Relaxed point defects in BNH2C4 (R3m)

Each is one defect in a periodic cell, named by the atoms that it adds and removes. Nearby atoms may have rearranged, and its site needn't be the most stable one. Unless it was free, the lattice is the bulk crystal's, which may come from another functional.

One interstitial H atom (B16C64H33N16, charge +1), loosely relaxed in r2SCAN+rVV10:
129
Lattice="-10.045 0 0 -5.0225 -8.6992 0 -5.0225 2.8997 9.9904" pbc="T T T"
B -10.045 -7.324 0.035
B -11.36 -5.047 0.035
B -8.73 -5.047 0.033
N -10.045 -5.806 0.295
H -10.041 -5.805 1.353
H -13.814 -6.522 2.627
H -11.323 -6.533 2.631
H -8.77 -6.533 2.631
H -6.278 -6.522 2.627
H -12.561 -4.345 2.627
H -10.046 -4.324 2.631
H -7.531 -4.345 2.626
H -5.023 -4.347 2.625
H -11.302 -2.171 2.626
H -8.79 -2.171 2.627
H -6.28 -2.172 2.625
H -3.767 -2.172 2.625
H -10.046 0.003 2.625
H -7.536 0.002 2.627
H -5.024 -0.002 2.626
H -2.511 0.002 2.627
C -13.813 -6.522 3.734
C -11.303 -6.524 3.743
C -8.789 -6.523 3.743
C -6.278 -6.522 3.734
C -12.558 -4.347 3.734
C -10.045 -4.346 3.743
C -7.533 -4.347 3.734
C -5.023 -4.348 3.732
C -11.302 -2.173 3.733
C -8.789 -2.173 3.734
C -6.279 -2.173 3.731
C -3.767 -2.174 3.732
C -10.045 0.002 3.732
C -7.534 0 3.734
C -5.023 0 3.734
C -2.511 0 3.734
C -15.068 -7.249 4.218
C -12.56 -7.249 4.221
C -10.046 -7.25 4.221
C -7.531 -7.249 4.221
C -13.813 -5.072 4.219
C -11.303 -5.071 4.221
C -8.788 -5.071 4.22
C -6.278 -5.072 4.218
C -12.557 -2.897 4.218
C -10.046 -2.894 4.221
C -7.534 -2.897 4.218
C -5.024 -2.897 4.216
C -11.3 -0.723 4.218
C -8.791 -0.723 4.219
C -6.279 -0.724 4.219
C -3.768 -0.724 4.218
C -16.324 -5.073 5.775
C -13.813 -5.072 5.776
C -11.302 -5.072 5.778
C -8.79 -5.072 5.778
C -15.068 -2.897 5.773
C -12.557 -2.897 5.775
C -10.046 -2.897 5.777
C -7.535 -2.896 5.776
C -13.812 -0.722 5.776
C -11.302 -0.722 5.775
C -8.79 -0.722 5.775
C -6.28 -0.722 5.776
C -12.557 1.452 5.777
C -10.046 1.453 5.775
C -7.535 1.453 5.778
C -5.023 1.453 5.778
C -17.579 -5.796 6.261
C -15.069 -5.797 6.26
C -12.558 -5.796 6.262
C -10.047 -5.796 6.262
C -16.324 -3.621 6.257
C -13.814 -3.621 6.258
C -11.302 -3.621 6.261
C -8.791 -3.621 6.261
C -15.069 -1.448 6.257
C -12.557 -1.447 6.26
C -10.047 -1.446 6.26
C -7.535 -1.447 6.26
C -13.813 0.727 6.261
C -11.301 0.728 6.26
C -8.792 0.728 6.26
C -6.28 0.728 6.261
H -17.579 -5.797 7.368
H -15.068 -5.799 7.367
H -12.557 -5.797 7.368
H -10.046 -5.798 7.368
H -16.323 -3.622 7.366
H -13.814 -3.622 7.367
H -11.302 -3.622 7.368
H -8.79 -3.622 7.367
H -15.068 -1.45 7.366
H -12.556 -1.447 7.367
H -10.046 -1.446 7.366
H -7.536 -1.447 7.366
H -13.812 0.727 7.367
H -11.3 0.727 7.366
H -8.791 0.727 7.366
H -6.279 0.727 7.367
N -10.041 -2.906 9.949
B -11.287 -2.178 9.947
B -8.798 -2.174 9.947
N -11.3 -0.733 9.943
N -8.793 -0.73 9.943
B -12.542 0.001 9.946
B -10.047 -0.006 9.943
B -7.545 -0.003 9.948
N -12.559 1.444 9.941
N -10.042 1.442 9.943
N -7.532 1.44 9.947
B -11.3 2.151 9.946
B -8.785 2.155 9.947
N -18.832 -5.081 9.963
N -16.32 -5.088 9.976
N -13.814 -5.085 9.971
N -11.302 -5.08 9.962
B -17.583 -4.362 9.972
B -12.55 -4.361 9.968
B -10.044 -4.356 9.96
N -17.581 -2.905 9.97
N -12.553 -2.903 9.967
N -16.325 -0.73 9.973
N -13.806 -0.73 9.975
B -15.065 0 9.973
N -15.068 1.441 9.963
B -13.813 2.168 9.957
B -6.278 2.168 9.96

One interstitial H atom (B16C64H33N16, charge -1), loosely relaxed in r2SCAN+rVV10:
129
Lattice="-10.045 0 0 -5.0225 -8.6992 0 -5.0225 2.8997 9.9904" pbc="T T T"
B -5.036 -2.883 0.331
H -5.046 -2.909 1.546
H -13.792 -6.518 2.638
H -11.282 -6.527 2.632
H -8.769 -6.526 2.634
H -6.26 -6.518 2.636
H -12.547 -4.35 2.637
H -10.026 -4.353 2.633
H -7.505 -4.351 2.637
H -11.286 -2.182 2.637
H -8.767 -2.18 2.636
H -10.024 -0.001 2.633
H -7.508 -0.004 2.637
H -5.003 -0.012 2.638
H -2.5 -0.004 2.635
H -5.003 -4.343 2.651
H -6.249 -2.18 2.654
H -3.758 -2.181 2.65
C -16.305 -6.525 3.741
C -13.792 -6.526 3.743
C -11.281 -6.528 3.738
C -8.769 -6.528 3.739
C -12.539 -4.353 3.742
C -10.026 -4.354 3.739
C -7.512 -4.353 3.742
C -11.282 -2.178 3.742
C -8.769 -2.179 3.742
C -12.539 -0.003 3.74
C -10.025 -0.002 3.739
C -7.513 -0.002 3.742
C -5.003 -0.004 3.743
C -15.048 -4.356 3.752
C -13.789 -2.176 3.752
C -6.262 -2.175 3.754
C -15.05 -7.25 4.227
C -12.536 -7.251 4.228
C -10.026 -7.252 4.227
C -7.515 -7.252 4.228
C -13.793 -5.077 4.236
C -11.282 -5.078 4.227
C -8.769 -5.077 4.227
C -6.259 -5.077 4.236
C -12.537 -2.904 4.232
C -10.026 -2.904 4.226
C -7.515 -2.904 4.233
C -5.003 -2.902 4.238
C -11.282 -0.726 4.225
C -8.769 -0.727 4.225
C -6.259 -0.726 4.235
C -3.748 -0.726 4.234
C -16.307 -5.073 5.788
C -13.794 -5.074 5.789
C -11.283 -5.071 5.783
C -8.773 -5.071 5.783
C -15.051 -2.897 5.791
C -12.538 -2.895 5.786
C -10.029 -2.896 5.782
C -7.518 -2.896 5.786
C -13.794 -0.723 5.788
C -11.282 -0.724 5.779
C -8.774 -0.723 5.78
C -6.263 -0.723 5.788
C -12.538 1.452 5.784
C -10.028 1.45 5.782
C -7.519 1.451 5.783
C -5.005 1.451 5.783
C -17.564 -5.798 6.271
C -15.051 -5.8 6.273
C -12.538 -5.798 6.271
C -10.029 -5.797 6.267
C -16.308 -3.622 6.275
C -13.794 -3.622 6.274
C -11.283 -3.621 6.271
C -8.774 -3.621 6.27
C -15.051 -1.446 6.277
C -12.537 -1.445 6.273
C -10.028 -1.446 6.271
C -7.521 -1.446 6.273
C -13.794 0.728 6.271
C -11.283 0.726 6.27
C -8.774 0.726 6.272
C -6.263 0.728 6.271
H -17.567 -5.802 7.376
H -15.05 -5.808 7.376
H -12.533 -5.802 7.375
H -10.028 -5.799 7.372
H -16.315 -3.625 7.379
H -13.787 -3.625 7.379
H -11.28 -3.623 7.375
H -8.776 -3.622 7.374
H -15.051 -1.441 7.38
H -12.526 -1.443 7.377
H -10.029 -1.438 7.374
H -7.528 -1.445 7.377
H -13.793 0.732 7.375
H -11.275 0.719 7.373
H -8.78 0.72 7.375
H -6.262 0.732 7.375
N -18.846 -5.052 9.918
N -11.311 -5.051 9.917
N -16.336 -5.045 9.867
N -13.821 -5.047 9.869
B -17.588 -4.326 9.887
B -15.077 -4.328 9.871
B -12.569 -4.326 9.884
B -10.056 -4.318 9.923
N -17.584 -2.882 9.869
N -15.079 -2.878 9.874
N -12.573 -2.882 9.857
N -10.057 -2.875 9.92
B -16.334 -2.152 9.873
B -13.823 -2.153 9.865
B -11.318 -2.135 9.879
B -8.793 -2.136 9.889
N -16.328 -0.704 9.872
N -13.83 -0.705 9.863
N -11.336 -0.715 9.864
N -8.778 -0.715 9.883
B -15.078 0.02 9.888
B -12.557 0.009 9.879
B -7.556 0.007 9.896
N -15.079 1.473 9.918
N -12.566 1.473 9.917
N -10.055 1.497 9.897
N -7.544 1.471 9.931
B -13.815 2.192 9.922
B -11.292 2.194 9.893
B -8.817 2.192 9.901
B -6.296 2.194 9.927

One interstitial B atom (B17C64H32N16, charge +3), loosely relaxed in r2SCAN+rVV10:
129
Lattice="-10.045 0 0 -5.0225 -8.6992 0 -5.0225 2.8997 9.9904" pbc="T T T"
B -12.481 -7.232 0.04
B -5.059 -7.233 0.032
B -8.771 -0.806 0.04
N -13.791 -7.989 0.339
B -13.819 -7.981 1.863
H -9.814 0.127 2.441
H -13.814 -6.797 2.456
H -7.756 0.123 2.49
H -11.34 -6.54 2.635
H -8.794 -6.515 2.617
H -6.247 -6.542 2.635
H -12.533 -4.344 2.601
H -10.045 -4.347 2.618
H -7.543 -4.348 2.618
H -5.056 -4.347 2.6
H -11.292 -2.19 2.603
H -6.298 -2.193 2.602
H -3.771 -2.171 2.595
H -8.795 -2.125 2.639
H -5.013 0.03 2.599
H -2.526 0.029 2.6
C -11.304 -6.52 3.742
C -8.793 -6.516 3.722
C -6.283 -6.522 3.741
C -5.04 -4.351 3.704
C -12.547 -4.349 3.705
C -10.044 -4.349 3.724
C -7.542 -4.35 3.723
C -11.295 -2.181 3.708
C -8.795 -2.171 3.746
C -6.293 -2.179 3.707
C -3.772 -2.17 3.7
C -5.025 0.018 3.704
C -2.517 0.018 3.705
C -13.816 -6.537 3.92
C -10.037 0.01 3.932
C -7.558 0.015 3.901
C -10.048 -7.243 4.216
C -7.54 -7.243 4.217
C -13.817 -5.071 4.167
C -11.304 -5.069 4.217
C -8.794 -5.07 4.216
C -6.285 -5.07 4.217
C -12.562 -2.895 4.195
C -10.05 -2.897 4.218
C -7.54 -2.898 4.217
C -5.028 -2.896 4.193
C -11.306 -0.72 4.171
C -6.285 -0.718 4.17
C -3.772 -0.719 4.193
C -15.083 -7.24 4.271
C -12.552 -7.238 4.272
C -8.797 -0.731 4.276
C -15.075 -2.894 5.744
C -12.561 -2.895 5.746
C -13.818 -0.718 5.744
C -16.331 -5.065 5.772
C -13.817 -5.075 5.794
C -11.302 -5.065 5.772
C -8.794 -5.069 5.77
C -10.052 -2.9 5.774
C -7.536 -2.899 5.772
C -11.301 -0.718 5.798
C -6.287 -0.718 5.789
C -12.566 1.455 5.772
C -5.022 1.455 5.771
C -8.793 -0.728 5.878
C -10.056 1.458 5.878
C -7.531 1.458 5.875
C -13.819 -3.608 6.231
C -12.572 -1.448 6.233
C -5.02 -1.448 6.233
C -15.079 -5.775 6.285
C -12.555 -5.776 6.285
C -10.048 -5.793 6.257
C -7.542 -5.792 6.258
C -11.311 -3.616 6.252
C -8.794 -3.621 6.259
C -6.28 -3.616 6.252
C -10.063 -1.459 6.29
C -7.525 -1.458 6.288
C -11.326 0.727 6.288
C -8.794 0.73 6.34
C -6.264 0.726 6.284
C -3.773 0.726 6.251
H -13.818 -3.612 7.336
H -15.064 -1.449 7.338
H -12.572 -1.449 7.338
H -17.585 -5.793 7.365
H -10.049 -5.795 7.364
H -15.08 -5.731 7.387
H -12.552 -5.733 7.387
H -16.311 -3.61 7.357
H -11.322 -3.612 7.357
H -8.793 -3.623 7.365
H -10.102 -1.484 7.391
H -7.481 -1.483 7.39
H -13.818 0.71 7.356
H -11.365 0.708 7.39
H -8.793 0.733 7.44
H -6.223 0.704 7.387
N -13.793 -5.089 9.943
B -15.038 -4.359 9.947
B -12.548 -4.359 9.944
N -15.049 -2.914 9.95
N -12.538 -2.915 9.947
B -16.293 -2.184 9.947
B -13.793 -2.191 9.949
B -11.292 -2.185 9.942
N -16.305 -0.74 9.935
N -13.794 -0.741 9.949
N -11.283 -0.741 9.936
B -15.049 -0.029 9.946
B -12.538 -0.029 9.946
N -16.302 -5.089 9.972
N -11.284 -5.09 9.966
N -17.558 -2.912 9.98
N -10.028 -2.913 9.969
B -8.77 -2.181 9.972
N -8.771 -0.741 9.957
B -10.028 -0.017 9.954
B -7.514 -0.016 9.955
N -15.05 1.432 9.978
N -12.537 1.432 9.975
N -10.028 1.435 9.955
N -7.515 1.435 9.959
B -11.274 2.155 9.97
B -8.771 2.161 9.957
B -6.267 2.154 9.97

One interstitial B atom (B17C64H32N16, charge -1), loosely relaxed in r2SCAN+rVV10:
129
Lattice="-10.045 0 0 -5.0225 -8.6992 0 -5.0225 2.8997 9.9904" pbc="T T T"
B -12.622 -7.252 0.116
B -11.349 -5.046 0.114
B -12.27 -5.983 1.127
H -7.514 -4.362 2.648
H -8.769 -2.18 2.649
H -13.747 -6.527 2.667
H -11.278 -6.533 2.697
H -8.784 -6.54 2.659
H -6.253 -6.536 2.651
H -12.519 -4.395 2.668
H -10.05 -4.376 2.657
H -4.984 -4.366 2.655
H -11.281 -2.188 2.651
H -6.253 -2.176 2.651
H -3.74 -2.182 2.654
H -10.018 -0.002 2.65
H -7.507 0.024 2.659
H -5.002 0.011 2.661
H -2.491 -0.007 2.652
C -16.298 -6.534 3.757
C -13.784 -6.531 3.779
C -11.268 -6.538 3.8
C -8.768 -6.535 3.764
C -15.04 -4.361 3.761
C -12.533 -4.364 3.779
C -10.026 -4.363 3.761
C -7.511 -4.36 3.753
C -13.786 -2.184 3.76
C -11.278 -2.185 3.757
C -8.767 -2.182 3.754
C -6.254 -2.182 3.757
C -12.533 -0.008 3.757
C -10.02 -0.007 3.756
C -7.509 -0.001 3.763
C -4.998 -0.004 3.766
C -15.043 -7.256 4.249
C -7.511 -7.257 4.246
C -8.768 -5.083 4.245
C -6.255 -5.083 4.243
C -12.532 -2.91 4.249
C -10.023 -2.91 4.243
C -7.512 -2.908 4.239
C -4.998 -2.908 4.243
C -11.277 -0.733 4.242
C -8.766 -0.731 4.243
C -6.255 -0.73 4.247
C -3.744 -0.732 4.247
C -12.53 -7.256 4.272
C -10.018 -7.258 4.271
C -13.787 -5.083 4.262
C -11.276 -5.086 4.272
C -16.301 -5.08 5.797
C -13.791 -5.08 5.817
C -11.276 -5.08 5.822
C -8.766 -5.081 5.8
C -15.047 -2.906 5.797
C -12.535 -2.906 5.805
C -10.022 -2.907 5.798
C -7.51 -2.906 5.792
C -13.79 -0.733 5.802
C -11.278 -0.732 5.797
C -8.765 -0.732 5.798
C -6.255 -0.733 5.8
C -12.532 1.443 5.802
C -10.023 1.443 5.805
C -7.512 1.439 5.821
C -4.995 1.439 5.821
C -17.555 -5.804 6.287
C -15.05 -5.805 6.294
C -12.535 -5.806 6.306
C -10.018 -5.805 6.301
C -16.302 -3.63 6.286
C -13.793 -3.627 6.294
C -11.278 -3.627 6.295
C -8.765 -3.63 6.282
C -15.046 -1.457 6.29
C -12.534 -1.455 6.288
C -10.022 -1.456 6.282
C -7.511 -1.457 6.286
C -13.784 0.716 6.298
C -11.279 0.718 6.287
C -8.771 0.716 6.297
C -6.255 0.714 6.303
H -17.553 -5.797 7.39
H -15.065 -5.805 7.398
H -12.537 -5.805 7.41
H -10.003 -5.8 7.405
H -16.309 -3.628 7.388
H -13.8 -3.616 7.397
H -11.274 -3.614 7.398
H -8.754 -3.633 7.384
H -15.05 -1.464 7.393
H -12.532 -1.453 7.392
H -10.026 -1.455 7.385
H -7.505 -1.466 7.388
H -13.772 0.709 7.402
H -11.281 0.715 7.391
H -8.781 0.705 7.401
H -6.252 0.7 7.407
N -17.634 -2.889 9.535
B -8.843 -2.165 9.691
N -13.848 -5.074 9.838
B -15.109 -4.346 9.842
N -10.084 -2.9 9.824
N -8.826 -0.721 9.81
N -18.909 -5.098 9.925
N -16.349 -5.092 9.852
N -11.347 -5.074 9.879
B -10.085 -4.364 9.874
B -12.597 -4.349 9.867
N -15.083 -2.898 9.854
N -12.587 -2.899 9.886
B -13.854 -2.179 9.896
B -11.337 -2.176 9.88
N -16.358 -0.679 9.918
N -13.846 -0.72 9.946
N -11.334 -0.726 9.903
B -15.11 0.008 9.922
B -12.596 0.003 9.939
B -10.08 0.002 9.871
B -7.559 0.011 9.863
N -12.595 1.448 9.945
N -10.078 1.447 9.878
N -15.111 1.455 9.898
N -7.574 1.459 9.871
B -13.857 2.177 9.923
B -11.335 2.183 9.893
B -8.827 2.179 9.861
B -6.317 2.177 9.887

One interstitial B atom (B17C64H32N16, charge -3), loosely relaxed in r2SCAN+rVV10:
129
Lattice="-10.045 0 0 -5.0225 -8.6992 0 -5.0225 2.8997 9.9904" pbc="T T T"
B -12.64 -7.296 0.127
B -4.967 -7.294 0.114
B -8.802 -0.649 0.131
B -13.829 -7.974 1.08
H -8.783 -6.53 2.645
H -10.043 -4.345 2.645
H -7.522 -4.345 2.646
H -13.806 -6.59 2.666
H -6.226 -6.55 2.655
H -11.339 -6.55 2.654
H -12.557 -4.359 2.653
H -5.009 -4.359 2.653
H -11.289 -2.165 2.654
H -6.277 -2.163 2.654
H -3.76 -2.175 2.653
H -8.783 -2.126 2.657
H -9.983 0.031 2.667
H -7.585 0.032 2.663
H -5.028 -0.001 2.652
H -2.494 -0.001 2.651
C -8.782 -6.526 3.749
C -10.04 -4.35 3.75
C -16.308 -6.53 3.758
C -13.805 -6.528 3.778
C -11.302 -6.53 3.757
C -15.058 -4.353 3.758
C -12.551 -4.353 3.757
C -7.526 -4.349 3.75
C -13.805 -2.175 3.758
C -11.292 -2.172 3.758
C -8.783 -2.166 3.76
C -6.272 -2.172 3.759
C -12.546 0 3.756
C -10.036 0.001 3.778
C -7.529 0.001 3.776
C -5.019 -0.001 3.757
C -10.041 -7.249 4.243
C -7.525 -7.249 4.243
C -11.295 -5.078 4.243
C -8.783 -5.075 4.237
C -6.271 -5.077 4.243
C -12.549 -2.9 4.245
C -10.037 -2.898 4.244
C -7.529 -2.898 4.244
C -5.017 -2.901 4.245
C -3.76 -0.723 4.245
C -15.058 -7.251 4.272
C -12.553 -7.251 4.271
C -13.805 -5.079 4.254
C -11.291 -0.722 4.254
C -8.783 -0.721 4.271
C -6.276 -0.721 4.253
C -16.32 -5.073 5.799
C -13.806 -5.071 5.809
C -11.292 -5.073 5.799
C -8.784 -5.072 5.788
C -15.062 -2.898 5.8
C -12.55 -2.898 5.801
C -10.038 -2.899 5.799
C -7.528 -2.899 5.799
C -13.806 -0.723 5.8
C -11.297 -0.725 5.809
C -8.784 -0.726 5.82
C -6.269 -0.725 5.809
C -12.551 1.454 5.799
C -10.041 1.452 5.822
C -7.526 1.452 5.822
C -5.016 1.453 5.799
C -17.577 -5.795 6.288
C -15.065 -5.793 6.301
C -12.548 -5.793 6.3
C -10.037 -5.796 6.288
C -16.32 -3.623 6.29
C -13.807 -3.62 6.293
C -11.293 -3.623 6.29
C -8.784 -3.625 6.289
C -10.042 -1.452 6.301
C -7.526 -1.451 6.301
C -15.06 -1.448 6.294
C -12.553 -1.448 6.294
C -13.807 0.73 6.289
C -11.3 0.727 6.3
C -8.784 0.726 6.312
C -6.268 0.727 6.3
H -17.606 -5.78 7.391
H -15.076 -5.775 7.404
H -12.535 -5.775 7.403
H -10.007 -5.779 7.391
H -8.784 -3.657 7.391
H -16.327 -3.629 7.393
H -13.806 -3.615 7.396
H -11.284 -3.629 7.393
H -15.053 -1.452 7.397
H -12.558 -1.452 7.397
H -10.053 -1.471 7.404
H -7.516 -1.47 7.404
H -13.806 0.739 7.392
H -11.322 0.726 7.403
H -8.783 0.725 7.415
H -6.246 0.728 7.403
N -18.846 -5.083 9.368
N -16.314 -5.09 9.911
N -13.827 -5.084 9.903
N -11.338 -5.09 9.892
B -15.097 -4.371 9.919
B -12.554 -4.372 9.91
N -17.592 -2.878 9.897
N -12.571 -2.904 9.945
N -10.061 -2.878 9.887
B -16.358 -2.186 9.912
B -11.292 -2.185 9.906
B -8.802 -2.183 9.885
N -16.342 -0.727 9.894
N -11.31 -0.726 9.897
N -8.803 -0.72 9.876
B -15.086 0.017 9.916
B -12.564 0.016 9.918
B -10.057 -0.005 9.888
B -7.547 -0.006 9.885
N -15.105 1.432 9.904
N -12.548 1.431 9.912
N -10.049 1.44 9.889
N -7.557 1.439 9.881
B -11.317 2.172 9.903
B -8.802 2.169 9.893
B -6.29 2.17 9.891
N -15.081 -2.901 9.951
B -13.825 -2.18 9.957
N -13.828 -0.731 9.953

One interstitial B atom (B17C64H32N16, charge +2, atomic moments summing to 0.6 μB), loosely relaxed in r2SCAN+rVV10:
129
Lattice="-10.045 0 0 -5.0225 -8.6992 0 -5.0225 2.8997 9.9904" pbc="T T T"
N -13.692 -8.11 0.128
B -13.909 -8.082 1.667
H -13.813 -6.971 2.141
H -9.57 -0.278 2.071
H -8.828 -6.471 2.641
H -6.317 -6.472 2.644
H -12.593 -4.304 2.648
H -10.088 -4.297 2.647
H -7.573 -4.3 2.645
H -5.065 -4.307 2.645
H -11.336 -2.132 2.648
H -6.324 -2.138 2.64
H -3.803 -2.13 2.639
H -7.622 0.072 2.628
H -5.056 0.057 2.635
H -2.55 0.056 2.641
H -11.362 -6.475 2.652
H -8.83 -2.114 2.663
C -8.83 -6.473 3.747
C -6.324 -6.471 3.749
C -6.324 -2.128 3.746
C -3.805 -2.127 3.745
C -5.063 0.054 3.741
C -2.551 0.057 3.745
C -11.343 -6.469 3.758
C -12.59 -4.303 3.753
C -10.083 -4.302 3.753
C -7.576 -4.301 3.751
C -5.068 -4.304 3.75
C -11.333 -2.13 3.753
C -8.834 -2.129 3.769
C -7.592 0.062 3.809
C -13.856 -6.471 3.973
C -10.088 0.058 3.986
C -15.109 -7.197 4.227
C -10.087 -7.198 4.238
C -7.575 -7.198 4.239
C -13.854 -5.021 4.244
C -11.34 -5.023 4.246
C -8.83 -5.025 4.239
C -6.319 -5.024 4.242
C -10.087 -2.853 4.249
C -7.575 -2.851 4.245
C -5.062 -2.85 4.233
C -12.596 -2.85 4.239
C -11.344 -0.672 4.235
C -6.319 -0.674 4.225
C -3.807 -0.675 4.231
C -12.599 -7.192 4.264
C -8.836 -0.677 4.274
C -16.364 -5.024 5.797
C -13.85 -5.016 5.84
C -11.337 -5.023 5.8
C -8.828 -5.026 5.793
C -10.086 -2.855 5.803
C -7.57 -2.854 5.799
C -15.108 -2.848 5.787
C -12.597 -2.849 5.792
C -13.853 -0.676 5.784
C -11.345 -0.68 5.838
C -6.318 -0.676 5.797
C -12.598 1.5 5.794
C -5.059 1.499 5.792
C -8.823 -0.685 5.865
C -10.084 1.497 5.889
C -7.563 1.498 5.859
C -15.111 -5.735 6.308
C -12.589 -5.741 6.308
C -10.082 -5.75 6.279
C -7.576 -5.749 6.28
C -13.853 -3.559 6.29
C -11.343 -3.574 6.285
C -8.828 -3.578 6.283
C -6.315 -3.574 6.28
C -12.609 -1.405 6.286
C -10.09 -1.411 6.312
C -7.559 -1.411 6.302
C -5.061 -1.4 6.271
C -11.356 0.771 6.307
C -8.821 0.771 6.332
C -6.302 0.769 6.296
C -3.807 0.773 6.275
H -17.62 -5.752 7.387
H -10.08 -5.755 7.385
H -15.13 -5.72 7.411
H -12.569 -5.726 7.411
H -16.354 -3.574 7.385
H -11.349 -3.574 7.389
H -8.825 -3.583 7.388
H -13.853 -3.539 7.394
H -15.108 -1.398 7.376
H -12.624 -1.412 7.39
H -10.103 -1.435 7.414
H -7.528 -1.425 7.405
H -13.852 0.766 7.379
H -11.383 0.775 7.409
H -8.815 0.771 7.433
H -6.276 0.753 7.399
N -14.961 1.319 9.848
N -16.208 -5.195 9.92
N -13.7 -5.195 9.929
N -11.19 -5.196 9.88
B -14.946 -4.466 9.93
B -12.454 -4.466 9.911
B -17.419 -4.442 9.936
B -9.981 -4.441 9.888
N -17.466 -3.017 9.916
N -14.956 -3.02 9.937
N -12.445 -3.022 9.928
N -9.935 -3.017 9.882
B -16.203 -2.291 9.921
B -13.701 -2.297 9.935
B -11.198 -2.291 9.906
B -8.676 -2.288 9.915
N -16.214 -0.847 9.908
N -13.701 -0.849 9.915
N -11.189 -0.847 9.92
N -8.679 -0.846 9.932
B -14.958 -0.135 9.888
B -12.444 -0.135 9.912
B -9.935 -0.122 9.933
B -7.421 -0.123 9.924
N -12.443 1.321 9.901
N -9.935 1.33 9.932
N -7.423 1.329 9.918
B -13.701 1.991 9.896
B -11.183 2.048 9.922
B -6.171 2.043 9.882
B -8.677 2.054 9.934

One interstitial B atom (B17C64H32N16, charge -2, atomic moments summing to 0.6 μB), loosely relaxed in r2SCAN+rVV10:
129
Lattice="-10.045 0 0 -5.0225 -8.6992 0 -5.0225 2.8997 9.9904" pbc="T T T"
B -12.592 -7.214 0.101
B -11.363 -5.087 0.095
B -12.493 -5.849 1.043
H -7.516 -4.36 2.646
H -8.776 -2.177 2.647
H -6.256 -2.177 2.649
H -13.75 -6.516 2.669
H -11.318 -6.511 2.673
H -8.783 -6.534 2.653
H -6.25 -6.534 2.652
H -12.529 -4.403 2.67
H -10.061 -4.375 2.654
H -4.976 -4.372 2.655
H -11.29 -2.188 2.654
H -3.74 -2.187 2.655
H -10.023 0.005 2.653
H -7.516 0.032 2.656
H -5.007 0.006 2.655
H -2.493 -0.006 2.652
C -16.302 -6.532 3.757
C -13.792 -6.53 3.777
C -11.282 -6.531 3.778
C -8.773 -6.532 3.757
C -15.043 -4.361 3.76
C -12.538 -4.359 3.778
C -10.033 -4.361 3.758
C -7.516 -4.358 3.751
C -13.791 -2.183 3.76
C -11.284 -2.183 3.758
C -8.773 -2.18 3.752
C -6.259 -2.18 3.754
C -12.537 -0.006 3.757
C -10.026 -0.003 3.757
C -7.515 0.002 3.76
C -5.004 -0.003 3.759
C -7.516 -7.254 4.245
C -8.774 -5.081 4.243
C -6.259 -5.081 4.243
C -10.028 -2.909 4.243
C -7.517 -2.906 4.237
C -5.003 -2.908 4.242
C -11.282 -0.731 4.244
C -8.771 -0.728 4.243
C -6.261 -0.728 4.243
C -3.749 -0.73 4.245
C -15.048 -7.254 4.254
C -12.538 -7.252 4.269
C -10.028 -7.253 4.256
C -13.791 -5.082 4.267
C -11.285 -5.083 4.269
C -12.538 -2.909 4.254
C -16.306 -5.077 5.797
C -13.797 -5.078 5.818
C -11.281 -5.078 5.819
C -8.771 -5.078 5.797
C -15.052 -2.904 5.797
C -12.539 -2.902 5.808
C -10.026 -2.904 5.798
C -7.515 -2.904 5.79
C -13.795 -0.731 5.8
C -11.283 -0.73 5.8
C -8.771 -0.731 5.798
C -6.261 -0.731 5.797
C -12.538 1.446 5.8
C -10.029 1.444 5.808
C -7.516 1.442 5.818
C -5.002 1.443 5.81
C -17.561 -5.801 6.287
C -15.055 -5.803 6.297
C -12.54 -5.804 6.306
C -10.024 -5.804 6.297
C -16.308 -3.627 6.286
C -13.798 -3.625 6.297
C -11.282 -3.625 6.297
C -8.77 -3.627 6.284
C -15.052 -1.455 6.289
C -12.539 -1.452 6.292
C -10.026 -1.454 6.287
C -7.517 -1.455 6.287
C -13.792 0.719 6.293
C -11.285 0.72 6.292
C -8.775 0.717 6.298
C -6.259 0.717 6.298
H -17.56 -5.793 7.39
H -15.072 -5.802 7.401
H -12.539 -5.805 7.41
H -10.005 -5.802 7.4
H -16.324 -3.619 7.388
H -13.808 -3.611 7.401
H -11.272 -3.612 7.4
H -8.751 -3.623 7.385
H -15.059 -1.461 7.392
H -10.022 -1.458 7.39
H -7.512 -1.474 7.388
H -12.539 -1.447 7.396
H -13.785 0.716 7.396
H -11.29 0.717 7.395
H -8.781 0.704 7.401
H -6.252 0.701 7.401
N -17.594 -2.911 9.376
N -18.88 -5.105 9.882
N -16.325 -5.098 9.897
N -13.824 -5.085 9.872
N -11.326 -5.087 9.877
B -15.09 -4.354 9.887
B -12.574 -4.359 9.883
B -10.061 -4.37 9.872
N -15.063 -2.912 9.893
N -12.568 -2.911 9.896
N -10.072 -2.918 9.862
B -13.839 -2.195 9.906
B -11.307 -2.194 9.899
B -8.773 -2.202 9.866
N -16.335 -0.697 9.87
N -13.825 -0.731 9.934
N -11.313 -0.735 9.922
N -8.802 -0.719 9.853
B -15.095 -0.009 9.896
B -12.573 -0.008 9.939
B -10.047 -0.012 9.895
B -7.539 -0.003 9.862
N -15.089 1.444 9.884
N -12.572 1.438 9.937
N -10.056 1.439 9.893
N -7.551 1.451 9.87
B -13.834 2.176 9.901
B -11.312 2.182 9.908
B -8.805 2.168 9.879
B -6.294 2.166 9.879
